Relaxed structures: Fm-3m Mg2Sn(110) on Pnma LaScO3(001)

3 cells of Mg2Sn(110) on 2 of LaScO3(001), with [1-1-2] along [010]; the film is strained by −0.8% and −2.1% in the plane and +0.9% along its normal. The learned potential PET-MAD placed the film on the substrate, for up to three pairs of terminations. DFT then relaxed up to 6 Å on each side of the interface, with the rest of the substrate held and the rest of the film rigid, and the same atoms of each slab alone.

The interface (28 La, 60 Mg, 84 O, 28 Sc and 30 Sn atoms), relaxed in r2SCAN+rVV10:
230
Lattice="0 8.0829 0 -11.5723 0 0 0 0 56" pbc="T T F"
O -7.937 0.083 6.701
O -2.151 0.083 6.701
O -9.595 3.937 6.769
O -3.809 3.937 6.769
O -11.326 6.12 7.212
O -5.54 6.12 7.212
La -8.882 6.165 7.612
La -3.096 6.165 7.612
La -8.536 2.162 7.66
La -2.749 2.162 7.66
Sc -11.382 4.121 7.686
Sc -5.595 4.121 7.686
Sc -6.123 8.001 7.659
Sc -0.337 8.001 7.659
O -5.979 2.027 7.941
O -0.193 2.027 7.941
O -7.498 4.418 8.735
O -1.712 4.418 8.735
O -7.289 7.495 9.144
O -1.502 7.495 9.144
O -10.257 7.734 9.185
O -4.471 7.734 9.185
O -10.463 4.314 9.443
O -4.676 4.314 9.443
O -8.846 2.021 9.971
O -3.06 2.021 9.971
La -5.962 6.052 10.446
La -0.176 6.052 10.446
La -11.323 2.026 10.524
La -5.537 2.026 10.524
Sc -8.645 4.052 10.508
Sc -2.858 4.052 10.508
Sc -8.673 8.072 10.53
Sc -2.887 8.072 10.53
O -8.525 6.041 11.091
O -2.739 6.041 11.091
O -6.945 3.619 11.638
O -1.159 3.619 11.638
O -6.984 0.496 11.719
O -1.198 0.496 11.719
O -9.86 0.427 12.181
O -4.073 0.427 12.181
O -9.86 3.614 12.181
O -4.073 3.614 12.181
O -11.384 6.062 12.774
O -5.598 6.062 12.774
Sc -5.786 0 13.338
Sc 0 0 13.338
La -8.425 2.021 13.276
La -2.639 2.021 13.276
Sc -5.786 4.041 13.338
Sc 0 4.041 13.338
La -8.933 6.062 13.4
La -3.147 6.062 13.4
O -5.974 2.021 13.902
O -0.188 2.021 13.902
O -7.499 4.469 14.494
O -1.713 4.469 14.494
O -7.499 7.655 14.494
O -1.713 7.655 14.494
O -10.392 4.469 15.017
O -4.606 4.469 15.017
O -10.392 7.655 15.017
O -4.606 7.655 15.017
O -8.867 2.021 15.61
O -3.081 2.021 15.61
La -6.04 6.062 16.112
La -0.254 6.062 16.112
Sc -8.679 0 16.174
Sc -2.893 0 16.174
La -11.319 2.021 16.236
La -5.532 2.021 16.236
Sc -8.679 4.041 16.174
Sc -2.893 4.041 16.174
O -8.491 6.062 16.738
O -2.705 6.062 16.738
O -6.966 0.427 17.331
O -1.18 0.427 17.331
O -6.966 3.614 17.331
O -1.18 3.614 17.331
O -9.86 0.427 17.854
O -4.073 0.427 17.854
O -9.86 3.614 17.854
O -4.073 3.614 17.854
O -11.384 6.062 18.446
O -5.598 6.062 18.446
La -8.425 2.021 18.948
La -2.639 2.021 18.948
Sc -5.786 0 19.01
Sc 0 0 19.01
Sc -5.786 4.041 19.01
Sc 0 4.041 19.01
La -8.933 6.062 19.073
La -3.147 6.062 19.073
O -5.974 2.021 19.574
O -0.188 2.021 19.574
O -7.499 4.469 20.167
O -1.713 4.469 20.167
O -7.499 7.655 20.167
O -1.713 7.655 20.167
O -10.405 7.65 20.635
O -10.419 4.421 20.693
O -4.619 4.422 20.726
O -4.595 7.646 20.685
O -8.819 2.033 21.262
O -3.051 2.026 21.288
Sc -8.709 0.029 21.8
Sc -8.688 4.006 21.804
La -0.232 6.039 21.777
La -6.059 6.053 21.789
Sc -2.902 0.019 21.875
La -11.394 1.978 21.901
La -5.592 2.064 21.933
Sc -2.903 4.013 21.862
O -8.585 6.063 22.195
O -2.718 6.055 22.403
O -1.121 3.682 22.949
O -6.895 3.814 22.904
O -7.104 0.292 23.129
O -1.351 0.425 23.295
O -10.074 0.525 23.256
O -4.198 0.574 23.4
O -9.843 3.676 23.567
O -4.013 3.648 23.669
O -11.386 6.023 24.16
O -5.555 6.11 24.194
La -8.858 5.968 24.476
Sc -5.65 0.064 24.622
Sc -0.086 3.991 24.609
Sc -5.933 4.062 24.742
La -3.047 5.872 24.717
La -8.614 1.966 24.767
Sc -11.391 8.081 24.752
La -2.775 1.951 24.922
O -6.195 2.031 25.095
O -11.541 2.045 25.338
O -7.741 4.399 25.619
O -1.815 4.128 25.674
O -9.515 7.755 25.669
O -4.381 0.41 26.184
Mg -5.685 1.791 27.158
Mg -11.374 1.962 27.393
Sn -1.05 7.388 27.433
Sn -4.726 4.594 27.5
Mg -7.581 4.474 27.601
Mg -1.9 4.647 27.608
Mg -9.677 7.526 27.629
Mg -3.873 7.382 27.722
Sn -8.555 1.941 27.936
Mg -1.91 0.587 29.933
Mg -3.832 3.285 29.913
Sn -0.907 3.274 29.878
Mg -5.757 5.94 29.932
Mg -11.568 6.018 29.898
Sn -8.666 5.986 29.874
Sn -4.81 0.603 29.991
Mg -7.643 0.546 30.103
Mg -9.613 3.315 30.074
Mg -11.541 1.948 32.361
Sn -8.647 1.937 32.36
Mg -5.752 1.925 32.36
Mg -7.684 4.643 32.361
Sn -4.789 4.631 32.36
Mg -1.894 4.619 32.36
Mg -9.609 7.314 32.36
Mg -3.827 7.337 32.361
Sn -0.932 7.325 32.36
Mg -7.684 0.601 34.766
Sn -4.789 0.59 34.764
Mg -1.894 0.578 34.764
Mg -9.609 3.272 34.764
Mg -3.827 3.295 34.766
Sn -0.932 3.284 34.764
Mg -11.541 5.99 34.766
Sn -8.647 5.978 34.764
Mg -5.752 5.967 34.764
Mg -11.541 1.948 37.17
Sn -8.647 1.937 37.169
Mg -5.752 1.925 37.168
Mg -7.684 4.643 37.17
Sn -4.789 4.631 37.169
Mg -1.894 4.619 37.168
Mg -9.609 7.314 37.168
Mg -3.827 7.337 37.17
Sn -0.932 7.325 37.169
Mg -7.684 0.601 39.574
Sn -4.789 0.59 39.573
Mg -1.894 0.578 39.573
Mg -9.609 3.272 39.573
Mg -3.827 3.295 39.574
Sn -0.932 3.284 39.573
Mg -11.541 5.99 39.574
Sn -8.647 5.978 39.573
Mg -5.752 5.967 39.573
Mg -11.541 1.948 41.978
Sn -8.647 1.937 41.977
Mg -5.752 1.925 41.977
Mg -7.684 4.643 41.978
Sn -4.789 4.631 41.977
Mg -1.894 4.619 41.977
Mg -9.609 7.314 41.977
Mg -3.827 7.337 41.978
Sn -0.932 7.325 41.977
Mg -7.684 0.601 44.383
Sn -4.789 0.59 44.381
Mg -1.894 0.578 44.381
Mg -9.609 3.272 44.381
Mg -3.827 3.295 44.383
Sn -0.932 3.284 44.381
Mg -11.541 5.99 44.383
Sn -8.647 5.978 44.381
Mg -5.752 5.967 44.381
Sn -8.646 1.938 46.785
Mg -5.725 1.886 46.83
Mg 0.001 1.986 46.828
Sn -4.789 4.632 46.785
Mg -1.868 4.58 46.83
Mg -7.714 4.68 46.828
Mg -9.582 7.275 46.83
Sn -0.931 7.327 46.785
Mg -3.857 7.375 46.828
Mg -7.614 0.507 49.043
Mg -1.975 0.676 49.031
Mg -3.757 3.201 49.043
Mg -9.689 3.37 49.031
Mg -11.471 5.895 49.043
Mg -5.832 6.064 49.031
Sn -4.792 0.589 49.319
Sn -0.934 3.283 49.319
Sn -8.649 5.977 49.319

The strained slab of Fm-3m Mg2Sn(110) alone (60 Mg and 30 Sn atoms), relaxed in r2SCAN+rVV10:
90
Lattice="0 8.0829 0 -11.5723 0 0 0 0 35.84" pbc="T T F"
Sn -8.637 1.943 6.964
Sn -4.78 4.637 6.964
Sn -0.922 7.332 6.964
Mg -11.448 1.848 7.237
Mg -5.827 2.039 7.238
Mg -7.591 4.542 7.237
Mg -1.969 4.733 7.238
Mg -3.733 7.236 7.237
Mg -9.684 7.427 7.238
Mg -1.86 0.543 9.471
Mg -7.7 0.647 9.47
Sn -4.78 0.595 9.476
Mg -9.575 3.237 9.471
Mg -3.842 3.341 9.47
Sn -0.922 3.289 9.476
Mg -5.718 5.931 9.471
Mg -11.557 6.036 9.47
Sn -8.637 5.983 9.476
Sn -8.639 1.94 11.908
Mg -5.744 1.928 11.908
Mg -11.533 1.952 11.91
Mg -7.676 4.646 11.91
Sn -4.781 4.634 11.908
Mg -1.886 4.623 11.908
Mg -9.601 7.317 11.908
Mg -3.818 7.34 11.91
Sn -0.924 7.329 11.908
Mg -7.676 0.604 14.314
Sn -4.781 0.593 14.312
Mg -1.886 0.581 14.312
Mg -9.601 3.276 14.312
Mg -3.818 3.299 14.314
Sn -0.924 3.287 14.312
Mg -11.533 5.993 14.314
Sn -8.639 5.981 14.312
Mg -5.744 5.97 14.312
Sn -8.639 1.94 16.717
Mg -5.744 1.928 16.717
Mg -11.533 1.952 16.718
Mg -7.676 4.646 16.718
Sn -4.781 4.634 16.717
Mg -1.886 4.623 16.717
Mg -9.601 7.317 16.717
Mg -3.818 7.34 16.718
Sn -0.924 7.329 16.717
Mg -7.676 0.604 19.122
Sn -4.781 0.593 19.121
Mg -1.886 0.581 19.121
Mg -9.601 3.276 19.121
Mg -3.818 3.299 19.122
Sn -0.924 3.287 19.121
Mg -11.533 5.993 19.122
Sn -8.639 5.981 19.121
Mg -5.744 5.97 19.121
Sn -8.639 1.94 21.525
Mg -5.744 1.928 21.525
Mg -11.533 1.952 21.527
Mg -7.676 4.646 21.527
Sn -4.781 4.634 21.525
Mg -1.886 4.623 21.525
Mg -9.601 7.317 21.525
Mg -3.818 7.34 21.527
Sn -0.924 7.329 21.525
Mg -7.676 0.604 23.931
Sn -4.781 0.593 23.93
Mg -1.886 0.581 23.929
Mg -9.601 3.276 23.929
Mg -3.818 3.299 23.931
Sn -0.924 3.287 23.93
Mg -11.533 5.993 23.931
Sn -8.639 5.981 23.93
Mg -5.744 5.97 23.929
Sn -8.638 1.941 26.334
Sn -4.781 4.636 26.334
Sn -0.923 7.33 26.334
Mg -5.717 1.889 26.378
Mg -11.563 1.989 26.376
Mg -1.859 4.584 26.378
Mg -7.706 4.684 26.376
Mg -9.574 7.278 26.378
Mg -3.849 7.378 26.376
Mg -7.606 0.51 28.591
Mg -1.967 0.679 28.58
Mg -3.748 3.204 28.591
Mg -9.681 3.373 28.58
Mg -11.463 5.899 28.591
Mg -5.824 6.067 28.58
Sn -4.784 0.592 28.867
Sn -0.927 3.286 28.867
Sn -8.641 5.98 28.867

The interface (28 La, 60 Mg, 84 O, 28 Sc and 30 Sn atoms), relaxed in r2SCAN+rVV10:
230
Lattice="0 8.0829 0 -11.5723 0 0 0 0 56" pbc="T T F"
O -9.545 0.126 6.778
O -3.759 0.126 6.778
O -9.547 3.919 6.774
O -3.761 3.919 6.774
O -11.462 6.065 7.218
O -5.676 6.065 7.218
La -8.811 6.067 7.517
La -3.025 6.067 7.517
La -8.523 2.028 7.59
La -2.736 2.028 7.59
Sc -11.372 4.091 7.674
Sc -5.586 4.091 7.674
Sc -11.371 8.038 7.676
Sc -5.585 8.038 7.676
O -6.038 2.023 7.816
O -0.251 2.023 7.816
O -7.451 4.442 8.783
O -1.665 4.442 8.783
O -7.448 7.679 8.786
O -1.662 7.679 8.786
O -10.45 4.363 9.409
O -4.664 4.363 9.409
O -10.447 7.756 9.406
O -4.661 7.756 9.406
O -8.9 2.022 9.887
O -3.114 2.022 9.887
Sc -8.655 4.045 10.446
Sc -2.869 4.045 10.446
La -6.064 6.062 10.36
La -0.278 6.062 10.36
Sc -8.655 8.081 10.446
Sc -2.868 8.081 10.446
La -11.32 2.023 10.51
La -5.534 2.023 10.51
O -8.474 6.063 11.005
O -2.688 6.063 11.005
O -6.979 0.462 11.62
O -1.192 0.462 11.62
O -6.979 3.58 11.62
O -1.193 3.58 11.62
O -9.86 0.427 12.12
O -4.073 0.427 12.12
O -9.86 3.614 12.12
O -4.073 3.614 12.12
O -11.384 6.062 12.713
O -5.598 6.062 12.713
La -8.425 2.021 13.215
La -2.639 2.021 13.215
Sc -5.786 0 13.277
Sc 0 0 13.277
Sc -5.786 4.041 13.277
Sc 0 4.041 13.277
La -8.933 6.062 13.339
La -3.147 6.062 13.339
O -5.974 2.021 13.841
O -0.188 2.021 13.841
O -7.499 4.469 14.434
O -1.713 4.469 14.434
O -7.499 7.655 14.434
O -1.713 7.655 14.434
O -10.392 4.469 14.957
O -4.606 4.469 14.957
O -10.392 7.655 14.957
O -4.606 7.655 14.957
O -8.867 2.021 15.549
O -3.081 2.021 15.549
Sc -8.679 0 16.113
Sc -2.893 0 16.113
Sc -8.679 4.041 16.113
Sc -2.893 4.041 16.113
La -6.04 6.062 16.051
La -0.254 6.062 16.051
La -11.319 2.021 16.175
La -5.532 2.021 16.175
O -8.491 6.062 16.677
O -2.705 6.062 16.677
O -6.966 0.427 17.27
O -1.18 0.427 17.27
O -6.966 3.614 17.27
O -1.18 3.614 17.27
O -9.86 0.427 17.793
O -4.073 0.427 17.793
O -9.86 3.614 17.793
O -4.073 3.614 17.793
O -11.384 6.062 18.385
O -5.598 6.062 18.385
Sc -5.786 0 18.95
Sc 0 0 18.95
La -8.425 2.021 18.887
La -2.639 2.021 18.887
Sc -5.786 4.041 18.95
Sc 0 4.041 18.95
La -8.933 6.062 19.012
La -3.147 6.062 19.012
O -5.974 2.021 19.514
O -0.188 2.021 19.514
O -7.499 4.469 20.106
O -1.713 4.469 20.106
O -7.499 7.655 20.106
O -1.713 7.655 20.106
O -10.393 4.438 20.632
O -4.603 4.477 20.597
O -10.379 7.664 20.626
O -4.608 7.674 20.617
O -3.085 2.016 21.198
O -8.876 2.024 21.264
La -5.991 6.069 21.713
La -0.282 6.052 21.703
Sc -8.67 0.009 21.792
Sc -2.898 0.034 21.761
La -11.335 2.071 21.817
Sc -8.692 4.038 21.798
Sc -2.925 4.005 21.801
La -5.548 2.014 21.861
O -2.73 6.067 22.239
O -8.465 6.057 22.303
O -1.131 0.402 22.852
O -1.194 3.641 22.924
O -6.94 0.427 22.963
O -7.026 3.575 23.008
O -4.224 3.579 23.36
O -9.843 0.336 23.518
O -4.103 0.355 23.457
O -9.938 3.72 23.516
O -5.501 6.037 24.072
O -0.025 6.072 24.096
Sc -0.112 0.08 24.521
Sc -5.936 4.08 24.602
La -9.024 6.046 24.575
La -2.966 6.153 24.553
La -8.566 2.028 24.675
Sc -0.214 3.979 24.668
Sc -5.879 7.995 24.654
La -3.057 1.955 24.856
O -11.361 2.026 25.3
O -5.571 2.105 25.327
O -2.343 4.087 25.535
O -7.649 7.645 25.542
O -7.714 4.413 25.608
O -1.781 8.029 25.573
Mg -11.03 2.222 27.314
Mg -5.54 1.91 27.359
Mg -2.677 4.604 27.442
Sn -11.36 5.121 27.444
Sn -4.374 7.214 27.41
Mg -8.492 4.473 27.479
Mg -7.266 7.428 27.5
Mg -1.489 7.489 27.465
Sn -8.291 1.843 27.912
Sn -4.097 3.332 29.658
Mg -3.291 0.591 29.822
Sn -0.391 0.7 29.805
Mg -1.114 3.445 29.854
Sn -7.968 5.998 29.928
Mg -5.143 6.018 29.894
Mg -7.046 3.301 29.975
Mg -10.821 6.092 29.971
Mg -9.089 0.537 30.112
Mg -10.9 1.986 32.298
Sn -8.005 1.998 32.298
Mg -5.111 2.01 32.3
Mg -8.968 4.704 32.3
Mg -3.186 4.681 32.298
Sn -0.29 4.692 32.298
Mg -7.043 7.375 32.298
Sn -4.148 7.387 32.298
Mg -1.253 7.398 32.3
Mg -3.186 0.639 34.703
Mg -8.968 0.662 34.704
Sn -0.29 0.651 34.703
Mg -7.043 3.334 34.703
Sn -4.148 3.345 34.703
Mg -1.253 3.357 34.704
Mg -10.9 6.028 34.703
Sn -8.005 6.04 34.703
Mg -5.111 6.051 34.704
Mg -10.9 1.986 37.107
Sn -8.005 1.998 37.107
Mg -5.111 2.01 37.108
Mg -8.968 4.704 37.108
Mg -3.186 4.681 37.107
Sn -0.29 4.692 37.107
Mg -7.043 7.375 37.107
Sn -4.148 7.387 37.107
Mg -1.253 7.398 37.108
Mg -3.186 0.639 39.511
Mg -8.968 0.662 39.513
Sn -0.29 0.651 39.511
Mg -7.043 3.334 39.511
Sn -4.148 3.345 39.511
Mg -1.253 3.357 39.513
Mg -10.9 6.028 39.511
Sn -8.005 6.04 39.511
Mg -5.111 6.051 39.513
Mg -10.9 1.986 41.915
Sn -8.005 1.998 41.915
Mg -5.111 2.01 41.917
Mg -8.968 4.704 41.917
Mg -3.186 4.681 41.915
Sn -0.29 4.692 41.915
Mg -7.043 7.375 41.915
Sn -4.148 7.387 41.915
Mg -1.253 7.398 41.917
Mg -3.186 0.639 44.32
Mg -8.968 0.662 44.321
Sn -0.29 0.651 44.32
Mg -7.043 3.334 44.32
Sn -4.148 3.345 44.32
Mg -1.253 3.357 44.321
Mg -10.9 6.028 44.32
Sn -8.005 6.04 44.32
Mg -5.111 6.051 44.321
Sn -8.006 1.999 46.724
Sn -0.291 4.694 46.724
Sn -4.148 7.388 46.724
Mg -10.927 1.947 46.768
Mg -5.08 2.047 46.766
Mg -3.212 4.642 46.768
Mg -8.938 4.742 46.766
Mg -7.07 7.336 46.768
Mg -1.223 7.436 46.766
Mg -9.038 0.568 48.981
Mg -3.105 0.737 48.97
Mg -1.323 3.262 48.981
Mg -6.963 3.431 48.97
Mg -5.181 5.957 48.981
Mg -10.82 6.126 48.97
Sn -0.288 0.65 49.257
Sn -4.145 3.344 49.257
Sn -8.003 6.038 49.257
